Relaxed structures from a DFT study of Bi on Si's site at the Lomer edge dislocation in Si (Fd-3m)

They can include metastable forms and reference structures, such as a clean host or a free molecule. Learned potentials proposed many of the starting structures, and made any amorphous part.

The defect in the dipole's cell (BiSi559, charge +1), relaxed in r2SCAN:
560
Lattice="19.118 -19.3038 -1.9265 19.1181 19.3038 1.9234 0 0 15.3992" pbc="T T T"
Si 19.202 -17.249 -0.001
Si 21.218 -15.867 -0.002
Si 17.394 -15.841 -0.001
Si 15.892 -11.681 -0.001
Si 19.625 -11.743 -0.002
Si 23.467 -11.736 -0.002
Si 12.127 -11.553 -0.002
Si 21.548 -10.351 -0.002
Si 25.448 -10.373 -0.001
Si 10.195 -10.289 -0.001
Si 14.051 -10.292 -0.002
Si 17.782 -10.321 -0.001
Si 8.274 -6.472 -0.001
Si 12.113 -6.472 -0.001
Si 15.821 -6.311 -0.001
Si 19.52 -6.199 -0.001
Si 23.373 -6.193 0.012
Si 31.313 -6.07 0.014
Si 27.354 -6.044 -0.009
Si 10.193 -5.237 -0.001
Si 6.492 -5.022 -0.001
Si 13.895 -5.023 -0.001
Si 17.571 -4.816 -0.001
Si 21.383 -4.81 0.002
Si 25.264 -4.774 0.027
Si 33.359 -4.748 0.005
Si 29.357 -4.619 0.037
Si 9.002 -1.245 -0.001
Si 11.382 -1.245 0
Si 5.414 -0.765 0
Si 14.968 -0.764 -0.001
Si 1.547 -0.709 0.001
Si 18.833 -0.708 0.001
Si 22.696 -0.664 0.011
Si 35.915 -0.666 0
Si 31.982 -0.54 0.011
Si 26.607 -0.399 0.197
Si 18.853 -18.592 1.924
Si 17.58 -14.486 1.924
Si 21.395 -14.497 1.923
Si 19.532 -13.109 1.923
Si 23.396 -13.137 1.923
Si 15.828 -12.993 1.924
Si 10.194 -9.009 1.924
Si 14.049 -9.007 1.923
Si 17.779 -8.986 1.924
Si 21.541 -8.966 1.928
Si 25.448 -8.938 1.923
Si 29.315 -8.931 1.923
Si 8.263 -7.745 1.924
Si 12.126 -7.745 1.924
Si 15.892 -7.622 1.923
Si 19.622 -7.565 1.925
Si 23.458 -7.587 1.934
Si 27.377 -7.485 1.925
Si 10.193 -3.992 1.924
Si 6.584 -3.722 1.924
Si 13.802 -3.723 1.924
Si 17.381 -3.46 1.924
Si 21.203 -3.438 1.926
Si 25.146 -3.338 1.927
Si 33.477 -3.345 1.926
Si 29.331 -3.105 1.928
Si 8.505 -2.477 1.924
Si 11.881 -2.478 1.924
Si 4.989 -2.098 1.925
Si 15.396 -2.097 1.924
Si 19.188 -2.052 1.925
Si 23.04 -2.019 1.93
Si 35.579 -2.019 1.924
Si 31.584 -1.895 1.929
Si 7.939 1.895 1.924
Si 12.444 1.895 1.925
Si 3.94 2.021 1.925
Si 16.443 2.023 1.925
Si 20.297 2.06 1.927
Si 34.527 2.103 1.925
Si 27.625 2.515 1.945
Si 31.004 2.481 1.927
Si 10.191 3.11 1.925
Si 6.045 3.342 1.924
Si 14.338 3.343 1.925
Si 18.281 3.44 1.925
Si 22.094 3.482 1.933
Si 25.692 3.738 1.927
Si 32.927 3.724 1.923
Si 29.327 4.011 1.931
Si 8.257 7.481 1.924
Si 12.132 7.48 1.925
Si 16.039 7.568 1.925
Si 19.877 7.568 1.924
Si 23.611 7.629 1.924
Si 27.381 7.752 1.924
Si 10.195 8.922 1.926
Si 14.06 8.929 1.926
Si 17.954 8.958 1.925
Si 21.722 8.989 1.924
Si 25.457 9.013 1.923
Si 23.684 12.994 1.923
Si 16.128 13.129 1.927
Si 19.984 13.108 1.924
Si 18.123 14.497 1.925
Si 21.934 14.489 1.924
Si 27.048 -1.898 1.973
Si 24.077 2.132 1.951
Si 19.201 -17.249 3.848
Si 21.218 -15.867 3.848
Si 17.392 -15.843 3.848
Si 15.893 -11.68 3.849
Si 19.625 -11.744 3.85
Si 23.468 -11.735 3.848
Si 12.131 -11.546 3.848
Si 25.449 -10.371 3.849
Si 10.196 -10.287 3.849
Si 14.055 -10.287 3.849
Si 17.782 -10.321 3.849
Si 8.273 -6.471 3.849
Si 12.114 -6.472 3.849
Si 15.823 -6.31 3.849
Si 19.524 -6.197 3.849
Si 23.39 -6.17 3.848
Si 27.35 -6.034 3.847
Si 31.281 -6.038 3.848
Si 10.193 -5.237 3.849
Si 6.491 -5.022 3.849
Si 13.896 -5.023 3.849
Si 17.574 -4.816 3.849
Si 21.388 -4.809 3.849
Si 25.283 -4.743 3.849
Si 33.343 -4.743 3.85
Si 9.002 -1.244 3.849
Si 11.383 -1.245 3.849
Si 5.412 -0.765 3.85
Si 14.971 -0.765 3.849
Si 18.84 -0.709 3.85
Si 35.909 -0.666 3.848
Si 7.546 0.545 3.849
Si 12.838 0.545 3.849
Si 3.606 0.668 3.85
Si 16.777 0.669 3.849
Si 20.647 0.714 3.849
Si 34.102 0.768 3.848
Si 28.122 1.25 3.849
Si 30.505 1.245 3.849
Si 10.192 4.571 3.85
Si 6.17 4.74 3.849
Si 14.215 4.74 3.85
Si 18.107 4.81 3.85
Si 33.018 5.026 3.848
Si 8.231 6.034 3.85
Si 27.392 6.478 3.849
Si 31.24 6.482 3.85
Si 21.725 10.323 3.848
Si 25.458 10.297 3.848
Si 19.881 11.743 3.849
Si 23.615 11.683 3.848
Si 22.122 15.844 3.849
Si 18.299 15.867 3.85
Si 20.314 17.252 3.849
Si 21.547 -10.353 3.851
Si 29.315 -4.574 3.85
Si 1.544 -0.71 3.85
Si 22.711 -0.663 3.852
Si 26.654 -0.533 3.874
Si 31.967 -0.54 3.851
Si 24.515 0.773 3.855
Si 21.917 4.833 3.855
Si 25.604 5.036 3.853
Si 29.319 5.253 3.855
Si 12.154 6.033 3.85
Si 16.106 6.167 3.85
Si 19.966 6.205 3.851
Si 23.675 6.319 3.85
Si 17.96 10.347 3.85
Si 14.07 10.357 3.855
Si 16.044 11.73 3.853
Si 12.145 11.8 3.864
Si 18.853 -18.592 5.773
Si 17.579 -14.488 5.772
Si 21.395 -14.497 5.772
Si 19.53 -13.112 5.772
Si 23.397 -13.137 5.772
Si 15.827 -12.993 5.773
Si 10.194 -9.009 5.774
Si 14.05 -9.007 5.775
Si 17.78 -8.986 5.774
Si 21.547 -8.958 5.772
Si 25.448 -8.934 5.772
Si 29.312 -8.927 5.772
Si 8.263 -7.745 5.774
Si 12.126 -7.745 5.774
Si 15.893 -7.621 5.774
Si 19.624 -7.564 5.773
Si 23.466 -7.572 5.772
Si 27.375 -7.484 5.772
Si 10.193 -3.992 5.774
Si 6.583 -3.722 5.774
Si 13.803 -3.722 5.774
Si 17.383 -3.46 5.773
Si 21.208 -3.437 5.773
Si 25.157 -3.34 5.772
Si 33.469 -3.342 5.773
Si 29.318 -3.107 5.772
Si 8.505 -2.477 5.774
Si 11.881 -2.478 5.774
Si 4.988 -2.098 5.774
Si 15.397 -2.097 5.773
Si 19.191 -2.053 5.773
Si 23.048 -2.02 5.773
Si 35.574 -2.02 5.772
Si 27.056 -1.897 5.772
Si 31.574 -1.895 5.772
Si 7.939 1.894 5.774
Si 12.445 1.895 5.774
Si 3.94 2.021 5.774
Si 16.445 2.022 5.774
Si 20.301 2.058 5.773
Si 24.094 2.112 5.773
Si 34.524 2.101 5.771
Si 27.624 2.487 5.772
Si 31.003 2.48 5.773
Si 10.191 3.109 5.774
Si 6.044 3.342 5.774
Si 14.339 3.342 5.774
Si 18.284 3.439 5.773
Si 22.106 3.47 5.773
Si 25.699 3.728 5.773
Si 32.926 3.723 5.772
Si 29.316 3.997 5.772
Si 8.257 7.481 5.775
Si 12.13 7.481 5.775
Si 16.039 7.567 5.776
Si 19.875 7.571 5.774
Si 23.61 7.632 5.773
Si 27.381 7.754 5.773
Si 10.193 8.924 5.776
Si 14.06 8.927 5.779
Si 17.952 8.959 5.775
Si 21.721 8.99 5.773
Si 25.457 9.015 5.773
Si 23.682 12.995 5.773
Si 16.117 13.135 5.775
Si 19.979 13.11 5.774
Si 18.116 14.498 5.774
Si 21.93 14.488 5.774
Si 19.202 -17.249 7.697
Si 21.218 -15.867 7.697
Si 17.394 -15.842 7.697
Si 15.892 -11.682 7.699
Si 19.624 -11.745 7.696
Si 23.468 -11.735 7.697
Si 12.127 -11.554 7.698
Si 21.546 -10.353 7.693
Si 25.449 -10.372 7.696
Si 10.195 -10.289 7.698
Si 14.05 -10.292 7.699
Si 17.781 -10.322 7.698
Si 8.273 -6.471 7.699
Si 12.114 -6.471 7.699
Si 15.823 -6.31 7.699
Si 19.524 -6.197 7.697
Si 23.39 -6.17 7.696
Si 27.35 -6.034 7.698
Si 31.281 -6.038 7.697
Si 10.193 -5.237 7.699
Si 6.491 -5.022 7.699
Si 13.896 -5.023 7.699
Si 17.574 -4.815 7.698
Si 21.388 -4.809 7.696
Si 25.283 -4.743 7.695
Si 33.343 -4.743 7.695
Si 29.315 -4.574 7.695
Si 9.002 -1.244 7.698
Si 11.383 -1.245 7.699
Si 5.413 -0.765 7.699
Si 14.971 -0.765 7.698
Si 1.544 -0.709 7.699
Si 18.84 -0.709 7.697
Si 22.711 -0.663 7.693
Si 35.909 -0.666 7.695
Si 26.654 -0.533 7.671
Si 31.967 -0.54 7.693
Si 7.546 0.545 7.699
Si 12.838 0.545 7.699
Si 3.606 0.668 7.699
Si 16.777 0.669 7.698
Si 20.647 0.714 7.696
Si 24.515 0.773 7.691
Si 34.102 0.768 7.695
Si 28.122 1.249 7.694
Si 30.504 1.245 7.696
Si 10.192 4.57 7.699
Si 6.17 4.739 7.699
Si 14.215 4.739 7.699
Si 18.108 4.808 7.698
Si 21.917 4.832 7.691
Si 25.605 5.036 7.692
Si 33.017 5.026 7.696
Si 29.319 5.253 7.69
Si 8.231 6.033 7.699
Si 12.153 6.033 7.699
Si 16.108 6.164 7.699
Si 19.967 6.204 7.696
Si 23.675 6.319 7.695
Si 27.393 6.478 7.696
Si 31.24 6.482 7.693
Si 17.957 10.349 7.699
Si 21.724 10.324 7.698
Si 25.457 10.297 7.698
Si 14.061 10.368 7.699
Si 16.039 11.733 7.699
Si 19.879 11.744 7.699
Si 23.614 11.684 7.698
Si 12.132 11.818 7.699
Si 22.12 15.844 7.698
Si 18.296 15.868 7.699
Si 20.312 17.251 7.698
Si 18.857 -18.591 9.622
Si 17.579 -14.487 9.622
Si 21.395 -14.497 9.622
Si 19.531 -13.109 9.622
Si 23.396 -13.137 9.621
Si 15.826 -12.994 9.624
Si 10.194 -9.01 9.623
Si 14.048 -9.009 9.623
Si 17.778 -8.987 9.623
Si 21.541 -8.967 9.617
Si 25.447 -8.938 9.622
Si 29.315 -8.931 9.621
Si 8.263 -7.746 9.624
Si 12.125 -7.746 9.623
Si 15.892 -7.623 9.623
Si 19.622 -7.565 9.621
Si 23.458 -7.587 9.61
Si 27.377 -7.485 9.62
Si 10.193 -3.992 9.623
Si 6.584 -3.722 9.624
Si 13.802 -3.722 9.623
Si 17.381 -3.46 9.622
Si 21.203 -3.438 9.62
Si 25.146 -3.338 9.617
Si 33.477 -3.345 9.619
Si 29.331 -3.104 9.617
Si 8.505 -2.477 9.623
Si 11.881 -2.477 9.624
Si 4.989 -2.098 9.624
Si 15.396 -2.097 9.623
Si 19.188 -2.052 9.622
Si 23.04 -2.019 9.615
Si 35.579 -2.019 9.62
Si 27.048 -1.898 9.571
Si 31.584 -1.895 9.616
Si 7.939 1.895 9.623
Si 12.444 1.895 9.623
Si 3.94 2.021 9.624
Si 16.443 2.023 9.622
Si 20.297 2.059 9.619
Si 24.078 2.132 9.595
Si 34.526 2.103 9.618
Si 27.625 2.515 9.598
Si 31.004 2.481 9.618
Si 10.191 3.109 9.623
Si 6.045 3.342 9.623
Si 14.338 3.342 9.623
Si 18.282 3.439 9.623
Si 22.094 3.481 9.614
Si 25.692 3.738 9.618
Si 32.927 3.724 9.621
Si 29.327 4.011 9.614
Si 8.257 7.481 9.623
Si 12.131 7.481 9.623
Si 16.04 7.566 9.622
Si 19.878 7.567 9.622
Si 23.611 7.629 9.621
Si 27.381 7.751 9.621
Si 10.193 8.924 9.622
Si 14.061 8.927 9.619
Si 17.954 8.957 9.622
Si 21.722 8.988 9.622
Si 25.457 9.013 9.622
Si 23.682 12.995 9.623
Si 16.117 13.135 9.623
Si 19.979 13.11 9.623
Si 18.116 14.498 9.623
Si 21.93 14.489 9.623
Si 26.607 -0.399 11.347
Si 19.202 -17.249 11.548
Si 21.218 -15.867 11.547
Si 17.393 -15.841 11.548
Si 15.892 -11.681 11.548
Si 19.625 -11.743 11.547
Si 23.467 -11.736 11.547
Si 12.127 -11.553 11.548
Si 21.548 -10.351 11.546
Si 25.448 -10.373 11.546
Si 10.195 -10.289 11.548
Si 14.051 -10.292 11.548
Si 17.782 -10.321 11.548
Si 8.274 -6.472 11.548
Si 12.113 -6.472 11.548
Si 15.821 -6.311 11.547
Si 19.52 -6.199 11.546
Si 23.373 -6.193 11.533
Si 31.313 -6.07 11.531
Si 10.193 -5.237 11.548
Si 6.492 -5.022 11.548
Si 13.895 -5.023 11.548
Si 17.571 -4.816 11.547
Si 21.383 -4.81 11.543
Si 25.264 -4.774 11.518
Si 33.359 -4.748 11.539
Si 29.357 -4.619 11.507
Si 9.002 -1.244 11.548
Si 11.382 -1.245 11.548
Si 5.414 -0.765 11.549
Si 14.968 -0.764 11.547
Si 1.547 -0.709 11.548
Si 18.833 -0.708 11.546
Si 22.696 -0.664 11.535
Si 35.915 -0.666 11.544
Si 31.982 -0.54 11.534
Si 7.546 0.545 11.548
Si 12.836 0.546 11.548
Si 3.608 0.669 11.549
Si 16.773 0.67 11.547
Si 20.638 0.717 11.546
Si 24.466 0.814 11.522
Si 34.111 0.772 11.544
Si 30.514 1.245 11.545
Si 28.134 1.299 11.528
Si 10.192 4.571 11.548
Si 6.169 4.74 11.548
Si 14.216 4.739 11.548
Si 18.108 4.809 11.548
Si 21.92 4.828 11.546
Si 25.604 5.036 11.544
Si 33.016 5.024 11.546
Si 29.313 5.244 11.547
Si 8.231 6.034 11.548
Si 12.154 6.033 11.548
Si 16.107 6.167 11.548
Si 19.968 6.202 11.548
Si 23.675 6.319 11.547
Si 27.392 6.478 11.546
Si 31.235 6.476 11.547
Si 17.961 10.346 11.547
Si 21.726 10.322 11.547
Si 25.458 10.296 11.547
Si 14.07 10.357 11.543
Si 16.044 11.729 11.545
Si 19.882 11.742 11.547
Si 23.615 11.683 11.547
Si 12.145 11.799 11.534
Si 22.122 15.844 11.548
Si 18.299 15.867 11.547
Si 20.314 17.252 11.547
Si 27.354 -6.044 11.553
Si 18.857 -18.591 13.474
Si 17.579 -14.486 13.473
Si 21.395 -14.497 13.472
Si 19.531 -13.109 13.472
Si 23.396 -13.137 13.472
Si 15.826 -12.994 13.473
Si 10.194 -9.01 13.473
Si 14.049 -9.009 13.473
Si 17.779 -8.986 13.473
Si 21.545 -8.961 13.472
Si 25.446 -8.94 13.472
Si 29.318 -8.934 13.472
Si 8.263 -7.746 13.474
Si 12.125 -7.746 13.473
Si 15.892 -7.622 13.473
Si 19.623 -7.564 13.472
Si 23.464 -7.578 13.472
Si 27.378 -7.495 13.472
Si 10.192 -3.993 13.473
Si 6.586 -3.722 13.473
Si 13.798 -3.724 13.473
Si 17.37 -3.462 13.472
Si 24.965 -3.468 13.472
Si 21.172 -3.446 13.472
Si 33.534 -3.365 13.472
Si 29.611 -3.272 13.472
Si 8.505 -2.477 13.473
Si 11.879 -2.477 13.474
Si 4.992 -2.097 13.474
Si 15.389 -2.096 13.473
Si 19.17 -2.05 13.473
Si 22.988 -2.009 13.472
Si 35.607 -2.019 13.472
Bi 27.13 -1.915 13.471
Si 31.68 -1.891 13.472
Si 7.939 1.895 13.473
Si 12.444 1.895 13.474
Si 3.94 2.021 13.474
Si 16.443 2.023 13.473
Si 20.298 2.059 13.473
Si 24.09 2.126 13.473
Si 34.524 2.102 13.471
Si 27.612 2.493 13.471
Si 31 2.48 13.472
Si 10.191 3.11 13.474
Si 6.045 3.343 13.473
Si 14.338 3.343 13.474
Si 18.282 3.44 13.473
Si 22.1 3.475 13.473
Si 25.694 3.74 13.472
Si 32.924 3.723 13.472
Si 29.312 3.997 13.472
Si 8.257 7.481 13.473
Si 12.132 7.48 13.473
Si 16.039 7.567 13.473
Si 19.878 7.567 13.473
Si 23.611 7.629 13.472
Si 27.381 7.751 13.472
Si 10.195 8.922 13.472
Si 14.06 8.929 13.472
Si 17.955 8.958 13.473
Si 21.722 8.989 13.472
Si 25.457 9.013 13.472
Si 23.684 12.994 13.472
Si 16.128 13.129 13.47
Si 19.984 13.108 13.472
Si 18.123 14.497 13.472
Si 21.934 14.488 13.473
Si 7.546 0.545 15.399
Si 12.836 0.546 15.399
Si 3.608 0.669 15.399
Si 16.773 0.671 15.399
Si 20.638 0.717 15.399
Si 24.465 0.814 15.423
Si 34.111 0.772 15.399
Si 30.514 1.245 15.4
Si 28.134 1.299 15.415
Si 10.193 4.571 15.399
Si 6.169 4.74 15.399
Si 14.216 4.739 15.399
Si 18.108 4.809 15.399
Si 21.92 4.828 15.4
Si 25.604 5.036 15.4
Si 33.016 5.024 15.397
Si 29.313 5.244 15.397
Si 8.231 6.034 15.399
Si 12.154 6.033 15.399
Si 16.107 6.167 15.399
Si 19.969 6.202 15.399
Si 23.675 6.319 15.398
Si 27.392 6.478 15.398
Si 31.235 6.476 15.396
Si 17.96 10.347 15.398
Si 21.726 10.322 15.398
Si 25.458 10.296 15.398
Si 14.067 10.361 15.399
Si 16.043 11.732 15.399
Si 19.882 11.743 15.398
Si 23.615 11.683 15.397
Si 12.141 11.807 15.399
Si 22.128 15.843 15.398
Si 18.318 15.863 15.398
Si 20.324 17.252 15.398
